Relaxed crystal structures

Al2CO (Pna21), relaxed in r2SCAN+rVV10:
{"group": "Pna2_1", "cell": {"a": 5.598, "b": 6.249, "c": 5.065}, "sites": [["C", "4a", 0.1018, 0.1235, 0], ["O", "4a", 0.0796, 0.6239, 0.0023], ["Al", "4a", 0.0808, 0.1182, 0.3798], ["Al", "4a", 0.0768, 0.6335, 0.3841]]}

C (Fd-3m), relaxed in r2SCAN+rVV10:
{"group": "Fd-3m", "origin": 1, "cell": {"a": 3.558}, "sites": [["C", "8a", 0, 0, 0]]}
